Relaxed structures: R-3m CdCl2(0001) on P-4m2 AlGaAs2(112) [zincblende (110)]

11 cells of CdCl2(0001) on 3 of AlGaAs2(112), with [41-50] along [20-1]; the film is strained by +1.4% and −4.7% in the plane and +1.8% along its normal. The learned potential PET-MAD placed the film on the substrate, for up to three pairs of terminations. DFT then relaxed up to 6 Å on each side of the interface, with the rest of the substrate held and the rest of the film rigid, and the same atoms of each slab alone.

The interface (33 Al, 66 As, 44 Cd, 88 Cl and 33 Ga atoms), relaxed in r2SCAN+rVV10:
264
Lattice="5.6511 8.0066 0 -11.3021 8.0066 0 0 0 57.6" pbc="T T F"
As -1.607 1.961 6.656
As -7.23 5.956 6.665
As -1.579 5.956 6.665
As 4.072 5.956 6.665
As -7.258 9.968 6.656
As -1.607 9.968 6.656
Ga -0.419 3.949 7.341
Al -6.07 7.971 7.33
Al -0.419 7.971 7.33
Al 5.232 7.971 7.33
Ga -6.07 11.956 7.341
Ga -0.419 11.956 7.341
Al -2.811 5.964 8.789
Al 2.84 5.964 8.789
Ga -8.463 9.955 8.814
Ga -2.812 9.955 8.814
Ga 2.84 9.955 8.814
Al -2.811 13.971 8.789
As -4.227 3.96 8.914
As 1.424 3.96 8.914
As -9.885 7.957 8.9
As -4.234 7.957 8.9
As 1.417 7.957 8.9
As -4.227 11.967 8.914
As -1.431 1.963 10.882
Al -0.01 3.962 10.91
As -7.097 5.951 10.862
As -1.446 5.951 10.862
Ga -5.672 7.954 10.908
Ga -0.021 7.954 10.908
As -7.082 9.97 10.882
As -1.431 9.97 10.882
Al -5.661 11.969 10.91
Al -0.01 11.969 10.91
As -7.097 13.958 10.862
Ga -5.672 15.961 10.908
As -4.238 3.95 12.888
As 1.413 3.95 12.888
Ga -2.826 5.953 12.89
Ga 2.825 5.953 12.89
As -9.889 7.957 12.892
As -4.238 7.957 12.892
As 1.413 7.957 12.892
Al -8.477 9.957 12.89
Al -2.826 9.957 12.89
Al 2.826 9.957 12.89
As -4.238 11.956 12.888
Ga -2.825 13.96 12.89
As -1.413 1.955 14.89
Ga 0 3.959 14.892
As -7.064 5.963 14.894
As -1.413 5.963 14.894
Al -5.651 7.962 14.892
Al 0 7.962 14.892
As -7.064 9.962 14.89
As -1.413 9.962 14.89
Ga -5.651 11.966 14.892
Ga 0 11.966 14.892
As -7.064 13.969 14.894
Al -5.651 15.969 14.892
As -4.238 3.969 16.896
As 1.413 3.969 16.896
Al -2.826 5.968 16.894
Al 2.826 5.968 16.894
As -9.889 7.968 16.891
As -4.238 7.968 16.891
As 1.413 7.968 16.891
Ga -8.477 9.971 16.894
Ga -2.825 9.971 16.894
Ga 2.826 9.971 16.894
As -4.238 11.975 16.896
Al -2.825 13.975 16.894
As -1.413 1.974 18.897
Al 0 3.974 18.895
As -7.064 5.973 18.893
As -1.413 5.973 18.893
Ga -5.651 7.977 18.895
Ga 0 7.977 18.895
As -7.064 9.981 18.897
As -1.413 9.981 18.897
Al -5.651 11.98 18.895
Al 0 11.98 18.895
As -7.064 13.98 18.893
Ga -5.651 15.984 18.895
As -4.238 3.979 20.895
As 1.413 3.979 20.895
Ga -2.826 5.983 20.897
Ga 2.825 5.983 20.897
As -9.889 7.987 20.899
As -4.238 7.987 20.899
As 1.413 7.987 20.899
Al -8.477 9.986 20.897
Al -2.825 9.986 20.897
Al 2.826 9.986 20.897
As -4.238 11.986 20.895
Ga -2.826 13.989 20.897
As -1.426 1.969 22.909
Ga -0.013 3.978 22.878
As -7.094 5.983 22.925
As -1.437 5.98 22.919
As 4.214 5.978 22.92
Al -5.661 7.977 22.882
Al -0.011 7.979 22.878
As -7.083 9.977 22.915
As -1.431 9.981 22.913
Ga -5.663 11.983 22.881
Ga -0.016 11.989 22.877
Al -5.657 15.98 22.883
As -4.225 3.977 24.884
As 1.421 3.974 24.89
As -9.879 7.975 24.89
As -4.223 7.976 24.883
As 1.43 7.979 24.873
As -4.231 11.98 24.898
Al -2.802 5.976 24.985
Al 2.843 5.974 24.983
Ga -8.46 9.98 24.976
Ga -2.805 9.981 24.975
Ga 2.846 9.986 24.962
Al -2.806 13.978 24.997
Ga -0.401 7.984 26.447
Al -0.418 3.967 26.453
Ga -6.054 7.982 26.461
Ga 5.233 7.989 26.46
Al -6.071 11.973 26.464
Al -0.404 11.967 26.455
As -1.617 1.974 27.123
As -7.222 5.97 27.122
As -1.578 5.983 27.114
As 4.058 5.981 27.116
As -7.258 9.968 27.131
As -1.593 9.968 27.127
Cl 1.651 6.442 30.248
Cl 1.156 10.087 30.235
Cl -1.386 4.222 30.32
Cl -4.981 5.716 30.261
Cl -8.634 7.197 30.305
Cl -1.92 7.895 30.305
Cl 4.798 8.585 30.332
Cl -5.481 9.349 30.302
Cl -9.152 10.827 30.288
Cl -2.455 11.56 30.308
Cl -5.987 12.962 30.336
Cd -3.615 4.021 31.738
Cd 3.056 4.766 31.726
Cd -7.206 5.508 31.724
Cd 2.543 8.393 31.706
Cd -7.725 9.143 31.726
Cd -1.042 9.864 31.733
Cd -0.018 2.561 31.818
Cd -0.531 6.212 31.76
Cd -4.117 7.659 31.776
Cd -4.629 11.297 31.83
Cd -5.147 14.934 31.84
Cl -2.254 2.323 33.22
Cl 0.866 4.55 33.235
Cl -2.739 5.968 33.228
Cl 3.907 6.705 33.222
Cl -6.337 7.446 33.209
Cl 0.354 8.184 33.202
Cl -3.231 9.614 33.249
Cl -6.87 11.076 33.225
Cl -0.166 11.819 33.199
Cl -9.909 8.911 33.264
Cl -3.735 13.269 33.267
Cl -0.092 2.505 36.198
Cl -3.688 3.961 36.198
Cl 2.991 4.689 36.198
Cl -7.284 5.417 36.198
Cl -0.605 6.144 36.198
Cl -4.201 7.6 36.198
Cl 2.477 8.328 36.198
Cl -7.798 9.056 36.198
Cl -1.119 9.784 36.198
Cl -4.715 11.239 36.198
Cl -5.229 14.879 36.198
Cd -2.305 2.273 37.671
Cd 0.777 4.457 37.671
Cd -2.819 5.912 37.671
Cd 3.859 6.64 37.671
Cd -6.415 7.368 37.671
Cd 0.263 8.096 37.671
Cd -10.012 8.824 37.671
Cd -3.333 9.552 37.671
Cd -6.929 11.008 37.671
Cd -0.251 11.735 37.671
Cd -3.847 13.191 37.671
Cl -1.438 4.224 39.144
Cl -5.034 5.68 39.144
Cl 1.645 6.408 39.144
Cl -8.63 7.135 39.144
Cl -1.952 7.863 39.144
Cl 4.727 8.591 39.144
Cl -5.548 9.319 39.144
Cl 1.131 10.047 39.144
Cl -9.144 10.775 39.144
Cl -2.465 11.503 39.144
Cl -6.062 12.958 39.144
Cl -2.318 2.262 42.097
Cl 0.765 4.446 42.097
Cl -2.832 5.902 42.097
Cl 3.847 6.63 42.097
Cl -6.428 7.357 42.097
Cl 0.251 8.085 42.097
Cl -10.024 8.813 42.097
Cl -3.345 9.541 42.097
Cl -6.941 10.997 42.097
Cl -0.263 11.725 42.097
Cl -3.859 13.18 42.097
Cd -1.449 4.214 43.57
Cd -5.045 5.67 43.57
Cd 1.633 6.398 43.57
Cd -8.642 7.125 43.57
Cd -1.963 7.853 43.57
Cd 4.716 8.581 43.57
Cd -5.559 9.309 43.57
Cd 1.119 10.037 43.57
Cd -9.155 10.765 43.57
Cd -2.477 11.493 43.57
Cd -6.073 12.948 43.57
Cl -0.068 2.526 45.043
Cl -3.664 3.981 45.043
Cl 3.014 4.709 45.043
Cl -7.26 5.437 45.043
Cl -0.582 6.165 45.043
Cl -4.178 7.621 45.043
Cl 2.501 8.348 45.043
Cl -7.774 9.076 45.043
Cl -1.095 9.804 45.043
Cl -4.692 11.26 45.043
Cl -5.205 14.899 45.043
Cl -1.519 4.157 48.001
Cl -5.116 5.613 48.001
Cl 1.563 6.341 48.001
Cl -8.712 7.069 48.001
Cl -2.033 7.797 48.001
Cl 4.645 8.524 48.001
Cl -5.629 9.252 48.001
Cl 1.049 9.98 48.001
Cl -9.225 10.708 48.001
Cl -2.547 11.436 48.001
Cl -6.143 12.892 48.001
Cd -0.132 2.475 49.471
Cd -3.728 3.931 49.471
Cd 2.95 4.658 49.471
Cd -7.325 5.386 49.471
Cd -0.646 6.114 49.471
Cd -4.242 7.57 49.471
Cd 2.436 8.298 49.471
Cd -7.838 9.026 49.471
Cd -1.16 9.754 49.471
Cd -4.756 11.209 49.471
Cd -5.27 14.849 49.471
Cl -2.343 2.247 50.946
Cl 0.739 4.431 50.946
Cl -2.857 5.886 50.946
Cl 3.821 6.614 50.946
Cl -6.453 7.342 50.946
Cl 0.225 8.07 50.946
Cl -10.049 8.798 50.946
Cl -3.371 9.526 50.946
Cl -6.967 10.981 50.946
Cl -0.289 11.709 50.946
Cl -3.885 13.165 50.946

The strained slab of R-3m CdCl2(0001) alone (44 Cd and 88 Cl atoms), relaxed in r2SCAN+rVV10:
132
Lattice="5.6511 8.0066 0 -11.3021 8.0066 0 0 0 34.56" pbc="T T F"
Cl -1.406 4.249 6.945
Cl -5.004 5.704 6.945
Cl 1.675 6.433 6.944
Cl -8.599 7.161 6.943
Cl -1.92 7.888 6.944
Cl 4.758 8.617 6.945
Cl -5.517 9.343 6.944
Cl 1.163 10.073 6.944
Cl -9.111 10.8 6.943
Cl -2.433 11.528 6.944
Cl -6.03 12.985 6.944
Cd -0.021 2.566 8.423
Cd -3.617 4.022 8.42
Cd 3.062 4.75 8.419
Cd -7.215 5.478 8.421
Cd -0.536 6.204 8.423
Cd -4.131 7.66 8.421
Cd 2.547 8.387 8.42
Cd -7.728 9.116 8.422
Cd -1.049 9.844 8.421
Cd -4.646 11.3 8.419
Cd -5.159 14.939 8.423
Cl -2.231 2.339 9.889
Cl 0.853 4.523 9.891
Cl -2.745 5.977 9.891
Cl 3.934 6.705 9.89
Cl -6.34 7.433 9.89
Cl 0.337 8.161 9.891
Cl -9.937 8.889 9.892
Cl -3.259 9.617 9.89
Cl -6.855 11.073 9.89
Cl -0.176 11.803 9.888
Cl -3.772 13.256 9.89
Cl -0.089 2.51 12.869
Cl -3.685 3.965 12.869
Cl 2.993 4.693 12.869
Cl -7.281 5.421 12.869
Cl -0.603 6.149 12.869
Cl -4.199 7.605 12.869
Cl 2.48 8.333 12.869
Cl -7.795 9.061 12.869
Cl -1.116 9.788 12.869
Cl -4.713 11.244 12.869
Cl -5.226 14.883 12.869
Cd -2.303 2.278 14.342
Cd 0.779 4.461 14.342
Cd -2.817 5.917 14.342
Cd 3.862 6.645 14.342
Cd -6.413 7.373 14.342
Cd 0.266 8.101 14.342
Cd -10.009 8.829 14.342
Cd -3.33 9.556 14.342
Cd -6.927 11.012 14.342
Cd -0.248 11.74 14.342
Cd -3.844 13.196 14.342
Cl -1.435 4.229 15.815
Cl -5.031 5.684 15.815
Cl 1.647 6.412 15.815
Cl -8.628 7.14 15.815
Cl -1.949 7.868 15.815
Cl 4.729 8.596 15.815
Cl -5.545 9.324 15.815
Cl 1.133 10.052 15.815
Cl -9.141 10.78 15.815
Cl -2.463 11.507 15.815
Cl -6.059 12.963 15.815
Cl -2.315 2.267 18.768
Cl 0.767 4.451 18.768
Cl -2.829 5.907 18.768
Cl 3.85 6.634 18.768
Cl -6.425 7.362 18.768
Cl 0.253 8.09 18.768
Cl -10.021 8.818 18.768
Cl -3.343 9.546 18.768
Cl -6.939 11.001 18.768
Cl -0.26 11.729 18.768
Cl -3.856 13.185 18.768
Cd -1.447 4.219 20.241
Cd -5.043 5.674 20.241
Cd 1.636 6.402 20.241
Cd -8.639 7.13 20.241
Cd -1.961 7.858 20.241
Cd 4.718 8.586 20.241
Cd -5.557 9.314 20.241
Cd 1.122 10.042 20.241
Cd -9.153 10.77 20.241
Cd -2.474 11.497 20.241
Cd -6.07 12.953 20.241
Cl -0.065 2.53 21.714
Cl -3.662 3.986 21.714
Cl 3.017 4.714 21.714
Cl -7.258 5.442 21.714
Cl -0.579 6.17 21.714
Cl -4.175 7.625 21.714
Cl 2.503 8.353 21.714
Cl -7.771 9.081 21.714
Cl -1.093 9.809 21.714
Cl -4.689 11.265 21.714
Cl -5.203 14.904 21.714
Cl -1.517 4.162 24.672
Cl -5.113 5.618 24.672
Cl 1.565 6.346 24.672
Cl -8.709 7.074 24.672
Cl -2.031 7.801 24.672
Cl 4.648 8.529 24.672
Cl -5.627 9.257 24.672
Cl 1.052 9.985 24.672
Cl -9.223 10.713 24.672
Cl -2.544 11.441 24.672
Cl -6.141 12.896 24.672
Cd -0.13 2.48 26.142
Cd -3.726 3.935 26.142
Cd 2.953 4.663 26.142
Cd -7.322 5.391 26.142
Cd -0.643 6.119 26.142
Cd -4.24 7.575 26.142
Cd 2.439 8.303 26.142
Cd -7.836 9.03 26.142
Cd -1.157 9.758 26.142
Cd -4.753 11.214 26.142
Cd -5.267 14.853 26.142
Cl -2.341 2.252 27.617
Cl 0.742 4.435 27.617
Cl -2.855 5.891 27.617
Cl 3.824 6.619 27.617
Cl -6.451 7.347 27.617
Cl 0.228 8.075 27.617
Cl -10.047 8.802 27.617
Cl -3.368 9.53 27.617
Cl -6.965 10.986 27.617
Cl -0.286 11.714 27.617
Cl -3.882 13.17 27.617
